Relaxed crystal structures

CaAl2TaS6 (P63/mcm), relaxed in r2SCAN:
{"group": "P6_3/mcm", "cell": {"a": 6.084, "c": 13.498}, "sites": [["Ca", "2a", 0, 0, 0.25], ["Al", "4d", "1/3", "2/3", 0], ["Ta", "2b", 0, 0, 0], ["S", "12k", 0.34, 0, 0.1011]]}

CaAl2TaS6 (P-1), relaxed in r2SCAN:
{"group": "P-1", "cell": {"a": 8.169, "b": 8.325, "c": 6.56, "alpha": 99.62, "beta": 102.33, "gamma": 80}, "sites": [["Ca", "2i", 0.6674, 0.3269, 0.253], ["Ta", "2i", 0.084, 0.9216, 0.2064], ["Al", "2i", 0.1913, 0.4068, 0.2322], ["Al", "2i", 0.3684, 0.1923, 0.7249], ["S", "2i", 0.0111, 0.2126, 0.1418], ["S", "2i", 0.1935, 0.0015, 0.6271], ["S", "2i", 0.096, 0.6613, 0.3547], ["S", "2i", 0.6425, 0.0821, 0.852], ["S", "2i", 0.3233, 0.4068, 0.9709], ["S", "2i", 0.4081, 0.326, 0.4803]]}

CaAl2TaS6 (P1), relaxed in r2SCAN:
{"group": "P1", "cell": {"a": 5.882, "b": 10.079, "c": 22.974, "alpha": 89.72, "beta": 89.26, "gamma": 89.55}, "sites": [["Ca", "1a", 0, 0, 0], ["Ca", "1a", 0.0089, 0.0035, 0.7924], ["Ca", "1a", 0.0204, 0.0058, 0.5684], ["Ca", "1a", 0.5089, 0.5033, 0.7945], ["Ca", "1a", 0.5199, 0.5059, 0.5704], ["Ca", "1a", 0.5348, 0.5068, 0.3627], ["Al", "1a", 0.0034, 0.27, 0.9038], ["Al", "1a", 0.0029, 0.7343, 0.9039], ["Al", "1a", 0.0124, 0.7421, 0.6814], ["Al", "1a", 0.0169, 0.2671, 0.6812], ["Al", "1a", 0.0178, 0.2608, 0.4549], ["Al", "1a", 0.0345, 0.7536, 0.4554], ["Al", "1a", 0.4954, 0.756, 0.9077], ["Al", "1a", 0.5111, 0.2487, 0.9075], ["Al", "1a", 0.5123, 0.2421, 0.6814], ["Al", "1a", 0.5169, 0.767, 0.6816], ["Al", "1a", 0.5248, 0.2389, 0.4589], ["Al", "1a", 0.5264, 0.7747, 0.4592], ["Ta", "1a", 0.0994, 0.633, 0.18], ["Ta", "1a", 0.1018, 0.9711, 0.1832], ["Ta", "1a", 0.1035, 0.3031, 0.1817], ["Ta", "1a", 0.5915, 0.1367, 0.1825], ["Ta", "1a", 0.5927, 0.4675, 0.1798], ["Ta", "1a", 0.5945, 0.8031, 0.1812], ["S", "1a", 0.236, 0.7586, 0.9808], ["S", "1a", 0.2444, 0.0891, 0.9038], ["S", "1a", 0.2444, 0.9224, 0.6814], ["S", "1a", 0.2574, 0.0864, 0.4583], ["S", "1a", 0.2588, 0.7526, 0.8308], ["S", "1a", 0.2601, 0.2526, 0.756], ["S", "1a", 0.2691, 0.2566, 0.6066], ["S", "1a", 0.2707, 0.4228, 0.9043], ["S", "1a", 0.2707, 0.7563, 0.5324], ["S", "1a", 0.2847, 0.4202, 0.4586], ["S", "1a", 0.2849, 0.5868, 0.6816], ["S", "1a", 0.2939, 0.7511, 0.3824], ["S", "1a", 0.4261, 0.3038, 0.2499], ["S", "1a", 0.4282, 0.634, 0.2477], ["S", "1a", 0.4306, 0.9672, 0.2493], ["S", "1a", 0.4333, 0.3017, 0.1139], ["S", "1a", 0.4337, 0.9711, 0.1139], ["S", "1a", 0.4361, 0.638, 0.1139], ["S", "1a", 0.7355, 0.5817, 0.9045], ["S", "1a", 0.7443, 0.4224, 0.6814], ["S", "1a", 0.7553, 0.2533, 0.8305], ["S", "1a", 0.7616, 0.7549, 0.7562], ["S", "1a", 0.7624, 0.9154, 0.9039], ["S", "1a", 0.7627, 0.2443, 0.9806], ["S", "1a", 0.7649, 0.2645, 0.3819], ["S", "1a", 0.7675, 0.5938, 0.4592], ["S", "1a", 0.7677, 0.7542, 0.6068], ["S", "1a", 0.7737, 0.2559, 0.5319], ["S", "1a", 0.7849, 0.0868, 0.6812], ["S", "1a", 0.7936, 0.9275, 0.4587], ["S", "1a", 0.9226, 0.4699, 0.2481], ["S", "1a", 0.9249, 0.1362, 0.2479], ["S", "1a", 0.9286, 0.7998, 0.2475], ["S", "1a", 0.9323, 0.4689, 0.1143], ["S", "1a", 0.9325, 0.1355, 0.1156], ["S", "1a", 0.9341, 0.8067, 0.1145]]}

CaAl2TaS6 (P21), relaxed in r2SCAN:
{"group": "P2_1", "cell": {"a": 5.833, "b": 6.83, "c": 45.394, "beta": 91.85}, "sites": [["Ca", "2a", 0.2606, 0.5, 0.0422], ["Al", "2a", 0.2605, 0, 0.0417], ["Al", "2a", 0.7604, 0, 0.0415], ["S", "2a", 0.0162, 0.1778, 0.0682], ["S", "2a", 0.0042, 0.821, 0.0152], ["S", "2a", 0.5181, 0.8222, 0.0682], ["S", "2a", 0.5034, 0.179, 0.0152], ["Ca", "2a", 0.7812, 0, 0.1242], ["Al", "2a", 0.2815, 0.5, 0.1258], ["Al", "2a", 0.7814, 0.5, 0.1253], ["S", "2a", 0.0365, 0.3197, 0.1518], ["S", "2a", 0.0263, 0.6774, 0.0988], ["S", "2a", 0.5396, 0.6804, 0.1518], ["S", "2a", 0.5232, 0.3226, 0.0988], ["Ca", "2a", 0.3032, 0.5001, 0.212], ["Al", "2a", 0.3024, 0.0001, 0.2089], ["Al", "2a", 0.8022, 0.0001, 0.2079], ["S", "2a", 0.0554, 0.1769, 0.2353], ["S", "2a", 0.0484, 0.8174, 0.1828], ["S", "2a", 0.5626, 0.8232, 0.2353], ["S", "2a", 0.5433, 0.1826, 0.1828], ["Ca", "2a", 0.8218, 0, 0.287], ["Al", "2a", 0.3247, 0.5, 0.2977], ["Al", "2a", 0.824, 0.5001, 0.2947], ["S", "2a", 0.0689, 0.3053, 0.3201], ["S", "2a", 0.0764, 0.6751, 0.2686], ["S", "2a", 0.5918, 0.6944, 0.3202], ["S", "2a", 0.5584, 0.3251, 0.2685], ["Ta", "2a", -0.0185, 0.1686, 0.43], ["Ta", "2a", -0.0188, 0.6681, 0.4299], ["Ta", "2a", 0.4834, -0.0818, 0.43], ["Ta", "2a", 0.4834, 0.4183, 0.43], ["S", "2a", 0.8057, 0.4182, 0.3959], ["S", "2a", 0.8064, 0.9188, 0.3959], ["S", "2a", 0.306, 0.168, 0.3962], ["S", "2a", 0.3052, 0.6681, 0.3961], ["S", "2a", 0.8231, 0.4184, 0.464], ["S", "2a", 0.8231, 0.9183, 0.4639], ["S", "2a", 0.3227, 0.1682, 0.4638], ["S", "2a", 0.3223, 0.6683, 0.4638]]}

CaAl2TaS6 (P-1), relaxed in r2SCAN:
{"group": "P-1", "cell": {"a": 5.851, "b": 6.839, "c": 45.079, "alpha": 89.3, "beta": 90.61, "gamma": 89.32}, "sites": [["Ca", "2i", 0.0035, 0.2466, 0.0421], ["Al", "2i", 0.0034, 0.7466, 0.0412], ["Al", "2i", 0.5035, 0.7466, 0.0417], ["S", "2i", 0.7582, 0.9213, 0.0683], ["S", "2i", 0.2532, 0.5675, 0.0683], ["S", "2i", 0.755, 0.572, 0.0146], ["S", "2i", 0.2474, 0.9256, 0.0146], ["Ca", "2i", 0.0103, 0.7399, 0.1237], ["Al", "2i", 0.0104, 0.2398, 0.125], ["Al", "2i", 0.5104, 0.2398, 0.1244], ["S", "2i", 0.7663, 0.0599, 0.1514], ["S", "2i", 0.259, 0.4153, 0.1514], ["S", "2i", 0.7608, 0.4187, 0.0977], ["S", "2i", 0.2555, 0.0654, 0.0977], ["Ca", "2i", 0.0175, 0.2328, 0.2099], ["Al", "2i", 0.0172, 0.7331, 0.2067], ["Al", "2i", 0.5173, 0.733, 0.2075], ["S", "2i", 0.7719, 0.9076, 0.2341], ["S", "2i", 0.2671, 0.5542, 0.2341], ["S", "2i", 0.7684, 0.5552, 0.1809], ["S", "2i", 0.2618, 0.9152, 0.1809], ["Ca", "2i", 0.0239, 0.7266, 0.2855], ["Al", "2i", 0.0246, 0.2259, 0.2952], ["Al", "2i", 0.5244, 0.226, 0.2937], ["S", "2i", 0.7796, 0.0304, 0.3186], ["S", "2i", 0.2736, 0.4176, 0.3186], ["S", "2i", 0.7752, 0.4021, 0.2665], ["S", "2i", 0.2691, 0.0543, 0.2665], ["Ta", "2i", 0.7404, 0.129, 0.4297], ["Ta", "2i", 0.7412, 0.629, 0.4298], ["Ta", "2i", 0.2439, 0.3771, 0.4297], ["Ta", "2i", 0.2435, 0.8814, 0.4298], ["S", "2i", 0.0719, 0.1326, 0.3957], ["S", "2i", 0.0752, 0.6329, 0.3958], ["S", "2i", 0.575, 0.3826, 0.3956], ["S", "2i", 0.5741, 0.8819, 0.3957], ["S", "2i", 0.0772, 0.1273, 0.4638], ["S", "2i", 0.0813, 0.6268, 0.4636], ["S", "2i", 0.58, 0.377, 0.4638], ["S", "2i", 0.5803, 0.8766, 0.4639]]}

CaAl2TaS6 (P2/m), relaxed in r2SCAN:
{"group": "P2/m", "cell": {"a": 6.144, "b": 10.412, "c": 6.98, "beta": 107.97}, "sites": [["Ta", "2i", 0, 0.1501, 0], ["Al", "1b", 0, 0.5, 0], ["Al", "1d", 0.5, 0, 0], ["Al", "2j", 0.5, 0.3451, 0], ["Ca", "1c", 0, 0, 0.5], ["Ca", "1h", 0.5, 0.5, 0.5], ["S", "4o", 0.7327, 0.1644, 0.1985], ["S", "2n", 0.7398, 0.5, 0.2088], ["S", "2m", 0.261, 0, 0.2324], ["S", "4o", 0.2378, 0.3327, 0.1982]]}

CaAl2TaS6 (P-1), relaxed in r2SCAN:
{"group": "P-1", "cell": {"a": 6.03, "b": 21.204, "c": 6.994, "alpha": 91.52, "beta": 106.52, "gamma": 91.11}, "sites": [["Ta", "2i", 0.3033, 0.0347, 0.0104], ["Ta", "2i", 0.7369, 0.1241, 0.0167], ["Al", "2i", 0.2188, 0.2193, -0.0199], ["Al", "2i", 0.7229, 0.3063, -0.0264], ["Al", "2i", 0.2378, 0.3793, -0.0118], ["Al", "2i", 0.7448, 0.4587, -0.0058], ["Ca", "2i", 0.222, 0.1298, 0.5027], ["Ca", "2i", 0.7411, 0.3816, 0.4879], ["S", "2i", 0.9913, 0.0383, 0.2064], ["S", "2i", 0.5046, 0.1223, 0.2364], ["S", "2i", 0.9924, 0.2061, 0.2077], ["S", "2i", 0.4759, 0.293, 0.1791], ["S", "2i", 0.976, 0.3755, 0.1932], ["S", "2i", 0.4826, 0.4579, 0.193], ["S", "2i", 0.9907, 0.5419, 0.202], ["S", "2i", 0.5076, 0.6237, 0.2267], ["S", "2i", 1.0115, 0.7087, 0.2156], ["S", "2i", 0.4842, 0.7962, 0.1949], ["S", "2i", 0.9646, 0.8771, 0.1797], ["S", "2i", 0.4824, 0.9561, 0.243]]}

CaAl2TaS6 (P21), relaxed in r2SCAN:
{"group": "P2_1", "cell": {"a": 13.549, "b": 5.854, "c": 24.005, "beta": 90.09}, "sites": [["Ca", "2a", 0.1257, 0.0128, 0.0819], ["Ca", "2a", 0.6257, 0.4896, 0.0819], ["Al", "2a", 0.3835, 0.001, 0.0819], ["Al", "2a", 0.3681, 0.4989, 0.073], ["Al", "2a", 0.8681, 0.0035, 0.073], ["Al", "2a", 0.8836, 0.5015, 0.0819], ["S", "2a", 0.4635, 0.7263, 0.1281], ["S", "2a", 0.2868, 0.2539, 0.128], ["S", "2a", 0.2857, 0.7714, 0.0284], ["S", "2a", 0.4658, 0.2486, 0.0281], ["S", "2a", 0.9636, 0.7761, 0.1282], ["S", "2a", 0.7869, 0.2486, 0.128], ["S", "2a", 0.7858, 0.731, 0.0284], ["S", "2a", 0.9659, 0.2539, 0.0281], ["Ca", "2a", 0.8737, 0.0024, 0.2247], ["Ca", "2a", 0.3736, 0.5, 0.2247], ["Al", "2a", 0.132, 0.0378, 0.2447], ["Al", "2a", 0.1154, 0.5383, 0.2416], ["Al", "2a", 0.6154, -0.0358, 0.2414], ["Al", "2a", 0.6319, 0.4647, 0.2445], ["S", "2a", 0.0281, 0.7981, 0.2896], ["S", "2a", 0.2184, 0.3058, 0.29], ["S", "2a", 0.2122, 0.7789, 0.1911], ["S", "2a", 0.0369, 0.2696, 0.1903], ["S", "2a", 0.528, 0.7046, 0.2894], ["S", "2a", 0.7182, 0.1967, 0.2899], ["S", "2a", 0.7122, 0.7235, 0.191], ["S", "2a", 0.5369, 0.2329, 0.1901], ["Ta", "2a", 0.0624, 0.7343, 0.4999], ["Ta", "2a", 0.1875, 0.2341, 0.5001], ["Ta", "2a", 0.3124, 0.7338, 0.5005], ["Ta", "2a", 0.4375, 0.2336, 0.5003], ["S", "2a", 0.0626, 0.0662, 0.4358], ["S", "2a", 0.1874, 0.5659, 0.436], ["S", "2a", 0.3124, 0.0647, 0.4361], ["S", "2a", 0.4367, 0.5645, 0.436], ["S", "2a", 0.562, 0.0653, 0.4355], ["S", "2a", 0.6873, 0.5656, 0.4354], ["S", "2a", 0.8128, 0.0651, 0.4356], ["S", "2a", 0.9374, 0.5653, 0.4357]]}

CaAl2S4 (P2/c), relaxed in r2SCAN:
{"group": "P2/c", "cell": {"a": 6.864, "b": 7.041, "c": 6.126, "beta": 106.7}, "sites": [["Ca", "2e", 0, 0.162, 0.25], ["Al", "2f", 0.5, 0.3752, 0.25], ["Al", "2f", 0.5, 0.8698, 0.25], ["S", "4g", 0.2926, 0.1167, 0.0178], ["S", "4g", 0.3037, 0.3764, 0.5184]]}

CaAl2TaS6 (P2/m), relaxed in r2SCAN+rVV10:
{"group": "P2/m", "cell": {"a": 6.122, "b": 10.379, "c": 6.91, "beta": 108.03}, "sites": [["Ta", "2i", 0, 0.1499, 0], ["Al", "1b", 0, 0.5, 0], ["Al", "1d", 0.5, 0, 0], ["Al", "2j", 0.5, 0.3447, 0], ["Ca", "1c", 0, 0, 0.5], ["Ca", "1h", 0.5, 0.5, 0.5], ["S", "4o", 0.7327, 0.1652, 0.201], ["S", "2n", 0.7415, 0.5, 0.2105], ["S", "2m", 0.2635, 0, 0.2349], ["S", "4o", 0.2379, 0.332, 0.201]]}

CaAl2TaS6 (P-1), relaxed in r2SCAN+rVV10:
{"group": "P-1", "cell": {"a": 5.832, "b": 6.814, "c": 43.88, "alpha": 89.13, "beta": 90.61, "gamma": 89.37}, "sites": [["Ca", "2i", 0.0035, 0.2458, 0.0425], ["Al", "2i", 0.0034, 0.7459, 0.0418], ["Al", "2i", 0.5035, 0.7458, 0.0423], ["S", "2i", 0.7579, 0.9205, 0.0697], ["S", "2i", 0.2535, 0.5657, 0.0697], ["S", "2i", 0.7545, 0.5716, 0.0144], ["S", "2i", 0.2479, 0.9255, 0.0144], ["Ca", "2i", 0.0103, 0.7376, 0.1257], ["Al", "2i", 0.0103, 0.2375, 0.1268], ["Al", "2i", 0.5103, 0.2376, 0.1262], ["S", "2i", 0.7658, 0.0572, 0.1541], ["S", "2i", 0.2593, 0.4124, 0.1541], ["S", "2i", 0.7604, 0.4174, 0.0987], ["S", "2i", 0.2557, 0.0631, 0.0987], ["Ca", "2i", 0.0173, 0.229, 0.2125], ["Al", "2i", 0.0171, 0.7293, 0.2097], ["Al", "2i", 0.5172, 0.7293, 0.2105], ["S", "2i", 0.7714, 0.9041, 0.2378], ["S", "2i", 0.2674, 0.549, 0.2378], ["S", "2i", 0.7678, 0.552, 0.183], ["S", "2i", 0.262, 0.9119, 0.183], ["Ca", "2i", 0.0238, 0.7213, 0.2903], ["Al", "2i", 0.0245, 0.2207, 0.2993], ["Al", "2i", 0.5242, 0.2206, 0.2979], ["S", "2i", 0.7792, 0.0238, 0.3235], ["S", "2i", 0.2739, 0.4123, 0.3235], ["S", "2i", 0.7746, 0.3984, 0.2699], ["S", "2i", 0.2692, 0.0485, 0.2699], ["Ta", "2i", 0.7454, 0.1302, 0.4308], ["Ta", "2i", 0.7448, 0.6303, 0.4309], ["Ta", "2i", 0.2436, 0.3803, 0.4307], ["Ta", "2i", 0.2428, 0.8807, 0.4309], ["S", "2i", 0.0741, 0.1345, 0.3956], ["S", "2i", 0.0729, 0.6351, 0.3955], ["S", "2i", 0.5743, 0.3841, 0.3957], ["S", "2i", 0.5716, 0.884, 0.3959], ["S", "2i", 0.0791, 0.128, 0.466], ["S", "2i", 0.0791, 0.6271, 0.4659], ["S", "2i", 0.5784, 0.3774, 0.4657], ["S", "2i", 0.5786, 0.8776, 0.4658]]}

CaAl2TaS6 (P-1), relaxed in r2SCAN:
{"group": "P-1", "cell": {"a": 7.075, "b": 7.219, "c": 18.7, "alpha": 94.69, "beta": 95.75, "gamma": 91.38}, "sites": [["Ca", "2i", 0.2083, 0.314, 0.2528], ["Ca", "2i", 0.2774, 0.854, 0.4142], ["Al", "2i", 0.0511, 0.1942, 0.7478], ["Al", "2i", 0.259, 0.4039, 0.6011], ["Al", "2i", 0.2596, 0.9029, 0.6097], ["Al", "2i", 0.458, 0.7985, 0.2458], ["Ta", "2i", 0.115, 0.5239, 0.0656], ["Ta", "2i", 0.3352, 0.4908, 0.9195], ["S", "2i", 0.0057, 0.9316, 0.672], ["S", "2i", 0.0104, 0.41, 0.6673], ["S", "2i", 0.0842, 0.6323, 0.8553], ["S", "2i", 0.1339, 0.267, 0.9772], ["S", "2i", 0.1788, 0.8041, 0.1777], ["S", "2i", 0.244, 0.6459, 0.5344], ["S", "2i", 0.2778, 0.1308, 0.5336], ["S", "2i", 0.3115, 0.1907, 0.8259], ["S", "2i", 0.3843, 0.7026, 0.0247], ["S", "2i", 0.4119, 0.3769, 0.1364], ["S", "2i", 0.465, 0.5819, 0.3265], ["S", "2i", 0.4686, 0.07, 0.3167]]}

CaAl2TaS6 (P-1), relaxed in r2SCAN+rVV10:
{"group": "P-1", "cell": {"a": 7.045, "b": 7.141, "c": 18.612, "alpha": 94.76, "beta": 95.88, "gamma": 91.51}, "sites": [["Ca", "2i", 0.2091, 0.3095, 0.2518], ["Ca", "2i", 0.2815, 0.8531, 0.4135], ["Al", "2i", 0.0494, 0.1925, 0.7481], ["Al", "2i", 0.2563, 0.4039, 0.6012], ["Al", "2i", 0.256, 0.9014, 0.6081], ["Al", "2i", 0.4606, 0.8001, 0.2449], ["Ta", "2i", 0.1159, 0.5264, 0.066], ["Ta", "2i", 0.3346, 0.4871, 0.92], ["S", "2i", 0.0016, 0.93, 0.6704], ["S", "2i", 0.0081, 0.4121, 0.6681], ["S", "2i", 0.0845, 0.6303, 0.8547], ["S", "2i", 0.1325, 0.2625, 0.9786], ["S", "2i", 0.1802, 0.8125, 0.1768], ["S", "2i", 0.2404, 0.6427, 0.5321], ["S", "2i", 0.2768, 0.1314, 0.5322], ["S", "2i", 0.3095, 0.1829, 0.8272], ["S", "2i", 0.3848, 0.7072, 0.0242], ["S", "2i", 0.4129, 0.3786, 0.1368], ["S", "2i", 0.4677, 0.5799, 0.3252], ["S", "2i", 0.473, 0.0729, 0.3171]]}
